Relaxed structures: Ia-3 Tm2O3(110) on R-3m RbLaO2(10-11)

2 cells of Tm2O3(110) on 6 of RbLaO2(10-11), with [1-11] along [2-31-1]; the film is strained by +0.6% and −3.9% in the plane and +1.8% along its normal. The learned potential PET-MAD placed the film on the substrate, for up to three pairs of terminations. DFT then relaxed up to 6 Å on each side of the interface, with the rest of the substrate held and the rest of the film rigid, and the same atoms of each slab alone.

The interface (36 La, 192 O, 36 Rb and 80 Tm atoms), relaxed in r2SCAN+rVV10:
344
Lattice="-5.5835 -6.5785 0 11.1671 -13.157 0 0 0 51.2" pbc="T T F"
Rb 7.393 -15.946 6.721
Rb -1.913 -9.367 6.721
Rb 5.532 -9.367 6.721
O 1.772 -14.107 7.747
O 9.217 -14.107 7.747
O 5.662 -14.042 7.701
O -3.644 -7.463 7.701
O -0.089 -7.529 7.747
O 3.801 -7.463 7.701
La 5.569 -19.563 8.405
La 3.708 -12.984 8.405
La 1.847 -6.406 8.405
La 0.012 -12.772 8.452
La 7.457 -12.772 8.452
La -1.849 -6.193 8.452
O 5.544 -11.37 9.222
O -3.762 -4.791 9.222
O 3.683 -4.791 9.222
O 1.909 -11.459 9.296
O 9.354 -11.459 9.296
O 0.048 -4.881 9.296
Rb 5.542 -15.878 9.864
Rb 0.031 -9.278 9.913
Rb 3.681 -9.299 9.864
Rb 7.476 -9.278 9.913
Rb -1.83 -2.699 9.913
Rb 1.82 -2.721 9.864
O 3.741 -13.617 10.657
O 7.433 -13.549 10.681
O -1.873 -6.971 10.681
O 1.88 -7.039 10.657
O 5.572 -6.971 10.681
O 0.019 -0.46 10.657
La 1.867 -12.231 11.54
La 5.574 -12.204 11.519
La 9.312 -12.231 11.54
La 0.006 -5.652 11.54
La -3.731 -5.626 11.519
La 3.713 -5.626 11.519
O 5.584 -17.465 12.402
O 0 -10.886 12.402
O 3.722 -10.886 12.402
O 7.445 -10.886 12.402
O -1.861 -4.308 12.402
O 1.861 -4.308 12.402
Rb 3.722 -15.263 13.126
Rb 7.445 -15.263 13.126
Rb -1.861 -8.685 13.126
Rb 1.861 -8.685 13.126
Rb 5.583 -8.685 13.126
Rb 0 -2.106 13.126
O 1.861 -13.062 13.851
O 5.583 -13.062 13.851
O 9.306 -13.062 13.851
O -3.722 -6.483 13.851
O 0 -6.483 13.851
O 3.722 -6.483 13.851
La 5.583 -18.289 14.716
La 0 -11.711 14.716
La 3.722 -11.711 14.716
La 7.445 -11.711 14.716
La -1.861 -5.132 14.716
La 1.861 -5.132 14.716
O 3.722 -16.938 15.582
O 7.445 -16.938 15.582
O -1.861 -10.36 15.582
O 1.861 -10.36 15.582
O 5.583 -10.36 15.582
O 0 -3.781 15.582
Rb 1.861 -14.737 16.307
Rb 5.583 -14.737 16.307
Rb 9.306 -14.737 16.307
Rb -3.722 -8.158 16.307
Rb 0 -8.158 16.307
Rb 3.722 -8.158 16.307
O 5.583 -19.114 17.031
O 0 -12.535 17.031
O 3.722 -12.535 17.031
O 7.445 -12.535 17.031
O -1.861 -5.957 17.031
O 1.861 -5.957 17.031
La 1.861 -11.184 17.897
La 5.584 -11.184 17.897
La 9.306 -11.184 17.897
La -3.722 -4.606 17.897
La 0 -4.606 17.897
La 3.722 -4.606 17.897
O 5.583 -16.412 18.762
O 0 -9.833 18.762
O 3.722 -9.833 18.762
O 7.445 -9.833 18.762
O -1.861 -3.255 18.762
O 1.861 -3.255 18.762
Rb 3.722 -14.21 19.487
Rb 7.445 -14.21 19.487
Rb -1.861 -7.632 19.487
Rb 1.861 -7.632 19.487
Rb 5.583 -7.632 19.487
Rb 0 -1.053 19.487
O 5.602 -12.072 20.139
O 1.881 -12.03 20.135
O 9.311 -12.089 20.175
O -3.688 -5.464 20.193
O 3.611 -5.421 20.243
O 0.068 -5.453 20.288
La 3.724 -10.731 20.995
La 5.579 -17.331 21.123
La 7.488 -10.742 21.053
La 1.856 -3.958 21.051
La -0.045 -10.726 21.169
La -1.852 -4.076 21.202
O 5.563 -9.34 21.877
O 3.747 -16.032 21.992
O 7.423 -16.081 22.085
O 1.848 -9.495 22.096
O 0.04 -2.869 22.059
O -1.959 -9.303 22.153
Rb 5.566 -13.932 22.286
Rb 3.689 -7.215 22.52
Rb 2.054 -13.973 22.582
Rb -3.9 -7.095 22.571
Rb -0.241 -7.122 22.591
Rb 9.378 -13.781 22.897
O 0.239 -12.087 22.96
O 3.96 -11.794 23.149
O 7.505 -11.498 23.3
O 5.47 -18.111 23.407
O -1.83 -4.932 23.486
La 1.954 -10.919 24.092
La 5.564 -10.187 24.088
La 7.357 -17.054 24.405
La 3.669 -16.826 24.402
La -2.162 -9.35 24.848
La -0.192 -3.467 24.775
O 1.189 -1.604 24.868
O 8.833 -15.368 25.044
O 3.567 -9.361 24.982
O 2.252 -4.649 24.95
O 5.549 -15.604 25.112
Rb 6.365 -13.086 25.064
O 0.121 -9.836 25.145
O 7.193 -8.866 25.092
Rb 1.572 -7.574 25.253
Rb 5.218 -6.72 25.444
O 0.147 -5.49 26.417
O 2.178 -11.753 26.702
O 5.65 -11.027 26.679
O -2.514 -7.818 26.79
Tm -4.636 -7.148 26.803
O 3.485 -16.533 26.962
Tm 8.895 -14.477 26.984
O -0.311 -2.402 26.995
Tm 0.401 -10.577 27.14
Tm 3.706 -10.036 27.079
O -3.502 -5.1 27.12
Tm 5.178 -15.252 27.216
O 10.102 -12.777 27.241
O -1.762 -10.384 27.228
Tm 2.108 -5.061 27.172
Tm 6.984 -9.37 27.264
O 6.862 -13.826 27.444
O 4.96 -8.379 27.438
Tm -1.559 -6.025 27.42
O 1.726 -9.046 27.521
Tm 5.894 -12.279 28.61
Tm 9.494 -11.268 28.748
Tm -2.47 -8.926 28.703
O 2.842 -6.497 28.656
O 5.672 -16.554 28.783
O 4.353 -13.925 28.756
Tm 2.504 -12.672 28.831
O 8.775 -15.392 28.907
O 0.362 -11.931 28.859
O 7.356 -10.778 29.018
O -0.903 -7.448 29.029
O 1.609 -4.01 28.952
O 1.515 -14.553 29.058
O 4.017 -11.088 29.07
O -4.312 -7.779 29.058
Tm 1.205 -7.823 29.129
O -1.34 -4.747 29.148
Tm -0.256 -2.894 29.058
Tm 7.683 -17.241 29.187
Tm 4.968 -7.288 29.219
O 9.912 -12.648 30.443
Tm 5.273 -15.078 30.518
O 6.569 -13.238 30.55
O 1.579 -9.336 30.528
O -1.711 -9.926 30.557
Tm 2.561 -5.159 30.556
O 3.739 -16.527 30.811
Tm 8.534 -14.318 30.815
Tm 7.212 -9.386 30.763
O 5.039 -8.831 30.766
Tm -1.203 -6.081 30.848
O -3.335 -5.577 30.787
Tm 0.237 -11.062 30.874
O 0.986 -6.579 30.923
O 2.191 -12.107 31.034
O 7.167 -16.031 31.121
Tm 3.512 -10.29 31.077
Tm -4.935 -6.965 31.069
O 4.411 -6.13 31.149
O -0.644 -2.198 31.133
Tm 9.436 -11.454 32.401
Tm 1.061 -8.165 32.401
O 1.431 -14.571 32.532
O 4.718 -14.278 32.501
O -1.361 -4.704 32.532
O 1.926 -4.41 32.501
Tm 6.239 -12.602 32.647
O 7.288 -10.74 32.557
Tm -2.137 -9.312 32.647
O -1.087 -7.45 32.557
Tm 4.872 -7.602 32.693
Tm -3.503 -4.312 32.693
O 8.391 -13.35 32.803
O 4.404 -11.387 32.769
O 0.015 -10.061 32.803
O -3.972 -8.098 32.769
O 5.875 -18.728 32.856
Tm 2.894 -13.066 32.932
O 3.083 -8.861 32.856
Tm 0.103 -3.198 32.932
O 7.099 -16.005 34.216
O 4.308 -6.137 34.216
O 3.868 -16.994 34.329
Tm 7.378 -9.411 34.291
O 1.076 -7.126 34.329
Tm -0.997 -6.122 34.291
O 2.04 -11.673 34.42
O -0.752 -1.805 34.42
Tm 5.078 -15.149 34.537
Tm 3.683 -10.213 34.534
Tm -4.693 -6.924 34.534
Tm 2.286 -5.282 34.537
O 5.326 -8.758 34.648
O -3.049 -5.468 34.648
O 6.289 -13.307 34.744
O -2.086 -10.018 34.744
Tm 8.362 -14.308 34.779
Tm -0.013 -11.019 34.779
O 3.057 -14.294 34.855
O 0.265 -4.426 34.855
Tm 7.265 -17.233 36.139
Tm 4.473 -7.365 36.139
O 4.283 -11.566 36.213
O -4.093 -8.277 36.213
O 5.755 -18.91 36.303
O 7.351 -10.364 36.268
O 2.964 -9.042 36.303
O -1.024 -7.074 36.268
Tm 3.92 -17.697 36.425
Tm 2.495 -12.825 36.376
Tm 1.128 -7.83 36.425
Tm -0.297 -2.957 36.376
O 8.727 -15.726 36.538
O 8.452 -12.979 36.51
O 0.351 -12.436 36.538
O 0.077 -9.69 36.51
O 5.441 -16.021 36.571
O 2.649 -6.154 36.571
Tm 6.306 -12.259 36.667
Tm -2.069 -8.969 36.667
O 2.956 -14.281 37.939
O 0.164 -4.413 37.939
Tm 3.907 -10.156 37.98
O 5.216 -8.303 37.998
Tm -4.469 -6.867 37.98
O -3.16 -5.014 37.998
O 6.424 -13.783 38.235
O -1.952 -10.494 38.235
Tm 8.567 -14.325 38.263
O 2.335 -11.573 38.289
Tm 0.192 -11.036 38.263
Tm 7.175 -9.391 38.264
Tm -1.201 -6.102 38.264
O -0.457 -1.706 38.289
O 3.549 -17.057 38.529
Tm 4.858 -15.206 38.546
O 0.757 -7.189 38.529
Tm 2.066 -5.339 38.546
O 5.809 -11.078 38.588
O -2.567 -7.789 38.588
Tm 2.456 -13.115 39.938
Tm -0.336 -3.248 39.938
O 8.379 -12.929 40.049
O 0.004 -9.64 40.049
O 3.302 -9.348 40.025
O -5.073 -6.059 40.025
O 8.676 -15.677 40.063
O 0.301 -12.388 40.063
Tm 6.231 -12.523 40.233
Tm -2.145 -9.233 40.233
Tm 4.844 -7.694 40.159
Tm -3.532 -4.405 40.159
O 5.78 -16.329 40.31
O 2.988 -6.461 40.31
Tm 4.261 -17.973 40.443
O 4.484 -13.825 40.387
O 7.01 -8.47 40.376
Tm 1.469 -8.105 40.443
O -1.365 -5.18 40.376
O 1.692 -3.958 40.387
Tm 8.722 -14.35 41.849
Tm 0.347 -11.061 41.849
O 5.706 -11.039 41.848
O -2.67 -7.75 41.848
O 2.442 -12.061 41.899
O -0.35 -2.194 41.899
O 3.442 -16.636 42.075
Tm 3.667 -10.187 42.139
Tm -4.708 -6.898 42.139
O 0.651 -6.768 42.075
Tm 5.092 -15.129 42.224
O 6.698 -13.632 42.235
O -1.678 -10.343 42.235
Tm 2.3 -5.261 42.224
O 4.869 -8.269 42.336
O -3.507 -4.98 42.336
O 9.997 -12.644 42.432
O 1.622 -9.354 42.432
Tm 6.987 -9.326 42.533
Tm -1.388 -6.037 42.533
O 4.277 -13.832 43.733
Tm 5.776 -12.218 43.74
Tm -2.599 -8.929 43.74
O 1.485 -3.965 43.733
O 8.693 -15.238 43.887
O 0.317 -11.949 43.887
Tm 9.463 -11.205 43.895
Tm 1.088 -7.916 43.895
O 5.606 -16.557 43.988
Tm 2.489 -12.685 44.007
O 2.814 -6.689 43.988
Tm -0.303 -2.817 44.007
Tm 7.709 -17.058 44.201
O 1.339 -14.548 44.235
O 3.949 -11 44.169
O 7.418 -10.942 44.236
O -4.426 -7.711 44.169
O -0.958 -7.653 44.236
Tm 4.918 -7.19 44.201
O -1.453 -4.681 44.235

The strained slab of Ia-3 Tm2O3(110) alone (120 O and 80 Tm atoms), relaxed in r2SCAN+rVV10:
200
Lattice="-5.5835 -6.5785 0 11.1671 -13.157 0 0 0 30.72" pbc="T T F"
O 5.683 -11.085 6.763
O -2.692 -7.795 6.763
O 2.447 -12.07 6.853
O -0.345 -2.203 6.853
O 3.414 -16.357 6.95
Tm 8.92 -14.367 6.967
Tm 0.544 -11.078 6.967
O 0.622 -6.489 6.95
O 6.818 -13.902 7.062
O -1.557 -10.613 7.062
Tm 5.131 -15.223 7.186
Tm 3.757 -10.276 7.152
Tm -4.618 -6.986 7.152
Tm 2.34 -5.355 7.186
Tm 6.935 -9.472 7.335
O 4.92 -8.459 7.313
Tm -1.441 -6.183 7.335
O -3.455 -5.17 7.313
O 10.045 -12.726 7.408
O 1.67 -9.437 7.408
Tm 5.977 -12.377 8.464
Tm -2.398 -9.087 8.464
O 5.726 -16.507 8.704
O 2.934 -6.639 8.704
Tm 3.924 -17.755 8.794
O 8.815 -15.328 8.803
O 4.46 -14.004 8.752
O 0.44 -12.039 8.803
Tm 1.132 -7.887 8.794
O 1.668 -4.136 8.752
Tm 2.586 -12.81 8.896
Tm -0.206 -2.943 8.896
O 1.525 -14.654 9.038
O 7.359 -10.826 8.995
O -1.017 -7.537 8.996
O -1.267 -4.787 9.038
O 4.103 -11.174 9.068
O -4.272 -7.885 9.068
Tm 4.981 -7.376 9.147
Tm -3.395 -4.087 9.147
O 9.963 -12.648 10.412
O 1.587 -9.359 10.412
Tm 5.357 -15.117 10.502
O 6.649 -13.293 10.475
O -1.726 -10.004 10.475
Tm 2.565 -5.25 10.502
O 5.059 -8.89 10.718
O -3.316 -5.601 10.718
O 3.767 -16.538 10.767
Tm 8.612 -14.346 10.773
Tm 0.237 -11.057 10.773
Tm 7.203 -9.44 10.757
O 0.975 -6.67 10.767
Tm -1.172 -6.151 10.757
O 2.201 -12.135 11.018
Tm 3.491 -10.306 11.028
Tm -4.885 -7.016 11.028
O -0.591 -2.268 11.018
O 7.24 -16.044 11.085
O 4.449 -6.176 11.085
Tm 9.465 -11.494 12.342
Tm 1.089 -8.205 12.342
O 4.746 -14.318 12.442
O 1.954 -4.451 12.442
O 1.459 -14.611 12.473
O 7.316 -10.78 12.499
O -1.059 -7.491 12.499
O -1.333 -4.744 12.473
Tm 6.267 -12.642 12.589
Tm -2.108 -9.353 12.589
Tm 4.9 -7.642 12.635
Tm -3.475 -4.353 12.635
O 8.419 -13.391 12.745
O 4.432 -11.428 12.71
O 0.044 -10.101 12.745
O -3.943 -8.138 12.71
O 5.903 -18.769 12.798
O 3.111 -8.901 12.798
Tm 2.922 -13.106 12.874
Tm 0.131 -3.238 12.874
O 7.128 -16.045 14.158
Tm 7.406 -9.452 14.232
Tm -0.969 -6.162 14.232
O 4.336 -6.177 14.158
O 3.896 -17.034 14.27
O 1.104 -7.166 14.27
O 2.068 -11.713 14.362
O -0.724 -1.845 14.362
Tm 5.106 -15.19 14.479
Tm 3.711 -10.254 14.475
Tm -4.665 -6.964 14.475
Tm 2.315 -5.322 14.479
O 5.354 -8.798 14.589
O -3.021 -5.508 14.589
Tm 8.39 -14.348 14.721
O 6.317 -13.347 14.686
Tm 0.015 -11.059 14.721
O -2.058 -10.058 14.686
O 3.085 -14.334 14.796
O 0.293 -4.466 14.796
Tm 7.293 -17.273 16.08
Tm 4.502 -7.406 16.08
O 5.784 -18.95 16.245
O 4.311 -11.606 16.155
O 7.379 -10.404 16.21
O 2.992 -9.082 16.245
O -4.064 -8.317 16.155
O -0.996 -7.114 16.21
Tm 2.523 -12.865 16.318
Tm -0.269 -2.997 16.318
Tm 3.949 -17.738 16.366
Tm 1.157 -7.87 16.366
O 5.469 -16.062 16.512
O 8.755 -15.766 16.48
O 8.48 -13.02 16.452
O 0.38 -12.476 16.48
O 0.105 -9.73 16.452
O 2.678 -6.194 16.512
Tm 6.334 -12.299 16.609
Tm -2.041 -9.01 16.609
O 2.984 -14.321 17.88
Tm 3.935 -10.196 17.921
O 5.244 -8.344 17.939
Tm -4.441 -6.907 17.921
O -3.131 -5.054 17.939
O 0.192 -4.453 17.88
Tm 8.595 -14.365 18.205
O 6.452 -13.824 18.177
O 2.364 -11.614 18.231
Tm 0.22 -11.076 18.205
O -1.923 -10.534 18.177
Tm 7.203 -9.431 18.206
Tm -1.172 -6.142 18.206
O -0.428 -1.746 18.231
O 3.577 -17.097 18.471
Tm 4.886 -15.246 18.488
O 5.837 -11.118 18.53
O -2.538 -7.829 18.53
O 0.785 -7.229 18.471
Tm 2.094 -5.379 18.488
Tm 2.484 -13.156 19.879
Tm -0.307 -3.288 19.879
O 8.705 -15.717 20.005
O 8.407 -12.97 19.991
O 0.329 -12.428 20.005
O 0.032 -9.68 19.991
O 3.331 -9.389 19.967
O -5.045 -6.099 19.967
Tm 4.872 -7.734 20.101
Tm -3.503 -4.445 20.101
Tm 6.259 -12.563 20.175
Tm -2.116 -9.274 20.175
O 5.808 -16.369 20.252
O 4.512 -13.866 20.329
O 7.038 -8.51 20.318
O 3.016 -6.501 20.252
O -1.337 -5.221 20.318
O 1.72 -3.998 20.329
Tm 4.289 -18.014 20.384
Tm 1.497 -8.146 20.384
Tm 8.75 -14.39 21.791
O 2.47 -12.102 21.841
Tm 0.375 -11.101 21.791
O 5.734 -11.079 21.789
O -2.642 -7.79 21.789
O -0.322 -2.234 21.841
O 3.471 -16.676 22.016
O 0.679 -6.808 22.016
Tm 3.695 -10.227 22.08
Tm -4.68 -6.938 22.08
Tm 5.12 -15.169 22.166
O 6.726 -13.672 22.176
O -1.65 -10.383 22.176
Tm 2.328 -5.301 22.166
O 4.897 -8.31 22.278
O -3.479 -5.02 22.278
O 10.026 -12.684 22.374
O 1.65 -9.395 22.374
Tm 7.015 -9.367 22.475
Tm -1.36 -6.077 22.475
O 4.305 -13.873 23.675
Tm 5.804 -12.258 23.682
Tm -2.571 -8.969 23.682
O 1.513 -4.005 23.675
O 8.721 -15.279 23.829
O 0.346 -11.989 23.829
Tm 9.492 -11.245 23.837
Tm 1.116 -7.956 23.837
O 5.634 -16.597 23.93
Tm 2.517 -12.725 23.949
O 2.842 -6.73 23.93
Tm -0.274 -2.857 23.949
Tm 7.737 -17.098 24.143
O 3.977 -11.04 24.11
O -4.398 -7.751 24.11
Tm 4.946 -7.23 24.143
O 1.367 -14.588 24.177
O 7.446 -10.982 24.178
O -0.929 -7.693 24.178
O -1.424 -4.721 24.177

The interface (36 La, 192 O, 36 Rb and 80 Tm atoms), relaxed in r2SCAN+rVV10:
344
Lattice="-5.5835 -6.5785 0 11.1671 -13.157 0 0 0 51.2" pbc="T T F"
Rb 7.393 -15.946 6.592
Rb -1.913 -9.367 6.592
Rb 5.532 -9.367 6.592
O 1.772 -14.107 7.617
O 9.217 -14.107 7.617
O 5.662 -14.042 7.571
O -3.644 -7.463 7.571
O -0.089 -7.529 7.617
O 3.801 -7.463 7.571
La 5.569 -19.563 8.276
La 3.708 -12.984 8.276
La 0.012 -12.772 8.322
La 7.457 -12.772 8.322
La 1.847 -6.406 8.276
La -1.849 -6.193 8.322
O 5.544 -11.37 9.092
O -3.762 -4.791 9.092
O 3.683 -4.791 9.092
O 1.909 -11.459 9.166
O 9.354 -11.459 9.166
O 0.048 -4.881 9.166
Rb 5.542 -15.878 9.734
Rb 3.681 -9.299 9.734
Rb 1.82 -2.721 9.734
Rb 0.031 -9.278 9.784
Rb 7.476 -9.278 9.784
Rb -1.83 -2.699 9.784
O 3.741 -13.617 10.527
O 1.88 -7.039 10.527
O 0.019 -0.46 10.527
O 7.433 -13.549 10.552
O -1.873 -6.971 10.552
O 5.572 -6.971 10.552
La 1.867 -12.231 11.411
La 5.574 -12.204 11.39
La 9.312 -12.231 11.411
La 0.006 -5.652 11.411
La -3.731 -5.626 11.39
La 3.713 -5.626 11.39
O 5.584 -17.465 12.272
O 0 -10.886 12.272
O 3.722 -10.886 12.272
O 7.445 -10.886 12.272
O -1.861 -4.308 12.272
O 1.861 -4.308 12.272
Rb 3.722 -15.263 12.997
Rb 7.445 -15.263 12.997
Rb -1.861 -8.685 12.997
Rb 1.861 -8.685 12.997
Rb 5.583 -8.685 12.997
Rb 0 -2.106 12.997
O 1.861 -13.062 13.722
O 5.583 -13.062 13.722
O 9.306 -13.062 13.722
O -3.722 -6.483 13.722
O 0 -6.483 13.722
O 3.722 -6.483 13.722
La 5.583 -18.289 14.587
La 0 -11.711 14.587
La 3.722 -11.711 14.587
La 7.445 -11.711 14.587
La -1.861 -5.132 14.587
La 1.861 -5.132 14.587
O 3.722 -16.938 15.453
O 7.445 -16.938 15.453
O -1.861 -10.36 15.453
O 1.861 -10.36 15.453
O 5.583 -10.36 15.453
O 0 -3.781 15.453
Rb 1.861 -14.737 16.177
Rb 5.583 -14.737 16.177
Rb 9.306 -14.737 16.177
Rb -3.722 -8.158 16.177
Rb 0 -8.158 16.177
Rb 3.722 -8.158 16.177
O 5.583 -19.114 16.902
O 0 -12.535 16.902
O 3.722 -12.535 16.902
O 7.445 -12.535 16.902
O -1.861 -5.957 16.902
O 1.861 -5.957 16.902
La 1.861 -11.184 17.767
La 5.584 -11.184 17.767
La 9.306 -11.184 17.767
La -3.722 -4.606 17.767
La 0 -4.606 17.767
La 3.722 -4.606 17.767
O 5.583 -16.412 18.633
O 0 -9.833 18.633
O 3.722 -9.833 18.633
O 7.445 -9.833 18.633
O -1.861 -3.255 18.633
O 1.861 -3.255 18.633
Rb 3.722 -14.21 19.358
Rb 7.445 -14.21 19.358
Rb -1.861 -7.632 19.358
Rb 1.861 -7.632 19.358
Rb 5.583 -7.632 19.358
Rb 0 -1.053 19.358
O 1.824 -12.045 20.039
O 5.613 -12.039 20.042
O 9.326 -12.007 20.091
O -3.721 -5.445 20.14
O 0.034 -5.411 20.114
O 3.663 -5.447 20.088
La 3.758 -10.757 20.868
La -0.061 -10.728 20.898
La 7.508 -10.726 20.947
La 5.635 -17.226 21.04
La 1.783 -3.993 20.992
La -1.923 -4.044 21.098
O 7.445 -15.857 21.682
O 1.865 -9.393 21.83
O 3.686 -15.947 21.934
O 5.558 -9.404 21.895
O -1.818 -9.295 21.925
O -0.024 -2.768 21.985
Rb 0.259 -7.1 22.249
Rb 3.643 -7.193 22.392
Rb 5.605 -13.87 22.53
Rb 1.906 -13.854 22.632
Rb -3.901 -7.055 22.628
Rb 9.353 -13.733 22.677
O 3.745 -11.734 23.012
O -0.138 -11.694 23.092
O 7.529 -11.602 23.247
O 1.819 -4.883 23.271
O 5.619 -17.933 23.417
O -1.941 -4.806 23.486
La 1.883 -10.456 23.879
La 5.578 -10.443 24.03
La -1.895 -10.321 24.101
La 3.702 -16.732 24.245
La -0.039 -3.509 24.41
La 7.4 -16.943 24.724
Rb -1.339 -7.186 24.793
O 1.667 -1.987 24.946
O 5.49 -15.335 25.005
O 9.101 -15.253 24.96
O 3.675 -9.597 25.011
O 0.116 -9.484 25.029
O 7.171 -9 25.032
Rb 5.181 -7.086 25.22
Rb 7.101 -13.102 25.495
O 0.304 -5.452 26.313
O 4.06 -4.908 26.323
O 3.51 -16.668 26.822
O 5.821 -11.133 26.833
Tm -4.331 -7.405 26.83
O -3.37 -5.322 26.837
Tm 0.347 -10.432 26.945
Tm 9.205 -14.641 26.989
Tm 5.186 -15.372 27.15
O 10.45 -12.877 27.084
Tm 3.702 -10.174 27.103
O 7.315 -15.727 27.221
Tm 7.006 -9.334 27.211
O -2.176 -7.817 27.169
Tm 2.219 -5.232 27.197
O -0.183 -2.506 27.207
O 2 -11.773 27.254
O 1.909 -8.973 27.338
O 4.934 -8.499 27.392
Tm -1.399 -5.818 27.509
O 4.724 -13.784 28.504
Tm 9.44 -11.531 28.482
O 8.055 -13.261 28.593
O 2.076 -3.836 28.722
Tm 7.425 -17.138 28.878
O 1.372 -14.304 28.885
Tm 6.11 -12.083 28.862
O -0.287 -9.78 28.869
Tm 1.118 -8.013 28.943
O 2.668 -6.497 28.873
O 5.321 -16.567 28.991
Tm 4.859 -7.255 29.029
O -1.574 -4.288 29.009
Tm 2.832 -12.789 29.101
Tm -2.202 -8.678 29.077
O 4.185 -11.033 29.214
O 7.509 -10.455 29.177
O -4.188 -7.721 29.206
O -0.739 -6.952 29.309
Tm 0.141 -2.974 29.275
Tm 5.274 -14.966 30.523
O 7.408 -15.722 30.631
O 9.964 -12.192 30.617
Tm 2.544 -5.043 30.584
Tm 8.442 -13.818 30.743
O 1.7 -8.895 30.728
O 4.961 -8.565 30.668
O 4.654 -5.813 30.719
O -3.469 -5.299 30.687
Tm 7.15 -8.972 30.766
O 6.306 -13.074 30.908
O 1.971 -11.734 30.899
Tm 0.139 -10.559 30.854
Tm -1.325 -5.574 30.883
O -0.861 -1.871 30.927
O 3.274 -14.234 30.965
O -2.021 -9.805 31.018
O 0.503 -4.389 31.015
Tm 3.517 -10.122 31.072
Tm -4.955 -6.781 31.058
Tm 7.349 -17.015 32.429
O 7.627 -10.422 32.354
O -0.748 -7.132 32.354
Tm 4.557 -7.147 32.429
O 5.276 -16.011 32.467
O 2.484 -6.143 32.467
O 4.312 -11.464 32.558
O -4.064 -8.174 32.558
Tm 4.065 -17.855 32.675
Tm 2.669 -12.924 32.672
Tm 1.273 -7.987 32.675
Tm -0.123 -3.056 32.672
O 6.609 -7.801 32.786
O -1.766 -4.511 32.786
O 8.438 -13.119 32.882
Tm 6.365 -12.118 32.917
O 0.063 -9.83 32.882
Tm -2.01 -8.829 32.917
O 6.087 -18.71 32.993
O 3.295 -8.843 32.993
Tm 7.462 -9.193 34.276
Tm -0.914 -5.904 34.276
O 7.376 -16.063 34.406
O 3.388 -14.095 34.441
O 2.069 -11.571 34.351
O 4.584 -6.195 34.406
O 0.596 -4.227 34.441
O -0.723 -1.703 34.351
Tm 3.857 -10.312 34.514
Tm -4.519 -7.023 34.514
Tm 5.223 -15.307 34.563
O 6.275 -13.447 34.648
O -2.101 -10.157 34.648
Tm 2.431 -5.439 34.563
O 3.702 -16.983 34.709
O 6 -10.7 34.676
O -2.375 -7.411 34.676
O 0.91 -7.115 34.709
Tm 8.421 -14.167 34.805
Tm 0.045 -10.878 34.805
O 6.187 -18.724 36.077
Tm 2.445 -12.981 36.118
O 3.396 -8.856 36.077
O 6.72 -8.255 36.136
O -1.656 -4.966 36.136
Tm -0.347 -3.113 36.118
Tm 7.552 -17.035 36.402
O 8.303 -12.643 36.373
Tm 6.16 -12.101 36.401
O 4.016 -11.563 36.427
O -0.072 -9.354 36.373
Tm -2.216 -8.812 36.401
Tm 4.76 -7.167 36.402
O 1.224 -1.696 36.427
Tm 4.285 -17.798 36.684
O 5.594 -15.948 36.667
O 8.918 -15.348 36.726
O 0.543 -12.059 36.726
Tm 1.494 -7.93 36.684
O 2.803 -6.08 36.667
Tm 3.895 -10.038 37.994
Tm -4.481 -6.749 37.994
O 3.03 -13.792 38.094
O 6.317 -13.499 38.125
O -2.058 -10.21 38.125
O 0.238 -3.925 38.094
O 6.043 -10.752 38.151
Tm 7.092 -8.891 38.241
O -2.332 -7.463 38.151
Tm -1.283 -5.601 38.241
Tm 8.459 -13.89 38.287
Tm 0.084 -10.601 38.287
O 3.344 -16.683 38.362
O 10.248 -12.632 38.45
O 1.872 -9.342 38.45
O 4.94 -8.142 38.397
O 0.552 -6.816 38.362
O -3.435 -4.853 38.397
Tm 4.853 -15.005 38.526
Tm 2.061 -5.137 38.526
O 8.991 -15.372 39.873
O 0.616 -12.083 39.873
Tm 5.944 -12.069 39.967
O 3.873 -11.06 40.003
Tm -2.431 -8.78 39.967
O -4.502 -7.771 40.003
O 5.692 -16.397 40.09
O 2.9 -6.529 40.09
Tm 4.053 -17.852 40.195
Tm 2.658 -12.944 40.194
Tm 1.261 -7.984 40.195
Tm -0.134 -3.076 40.194
O 7.995 -12.743 40.288
O -0.38 -9.454 40.288
Tm 7.751 -17.087 40.428
O 1.464 -14.82 40.445
Tm 4.959 -7.219 40.428
O -1.328 -4.952 40.445
O 4.699 -13.803 40.538
O 1.907 -3.935 40.538
Tm 8.798 -14.097 41.852
Tm 0.423 -10.808 41.852
O 3.453 -16.56 41.984
O 10.343 -12.473 41.973
O 5.984 -11.147 42.028
O 1.968 -9.183 41.973
O -2.391 -7.857 42.028
O 0.661 -6.692 41.984
Tm 5.196 -15.255 42.192
Tm 3.815 -10.388 42.172
Tm -4.56 -7.098 42.172
Tm 2.405 -5.387 42.192
O 7.358 -15.675 42.25
O 2.28 -12.095 42.272
O 4.894 -8.499 42.288
O 4.567 -5.808 42.25
O -3.481 -5.209 42.288
O -0.511 -2.227 42.272
Tm 7.044 -9.197 42.582
Tm -1.331 -5.908 42.582
O 4.672 -13.766 43.687
O 8.07 -13.199 43.718
Tm 9.371 -11.352 43.734
O -0.305 -9.91 43.718
Tm 0.995 -8.063 43.734
O 1.88 -3.898 43.687
Tm 7.519 -16.992 43.905
Tm 4.727 -7.124 43.905
Tm 6.156 -12.083 43.992
Tm -2.219 -8.793 43.992
O 5.459 -16.686 44.146
O 2.667 -6.818 44.146
O 1.228 -14.155 44.206
Tm 2.898 -12.813 44.211
O -1.564 -4.287 44.206
Tm 0.106 -2.945 44.211
O 4.111 -11.021 44.29
O 7.52 -10.464 44.324
O -4.264 -7.732 44.29
O -0.855 -7.175 44.324
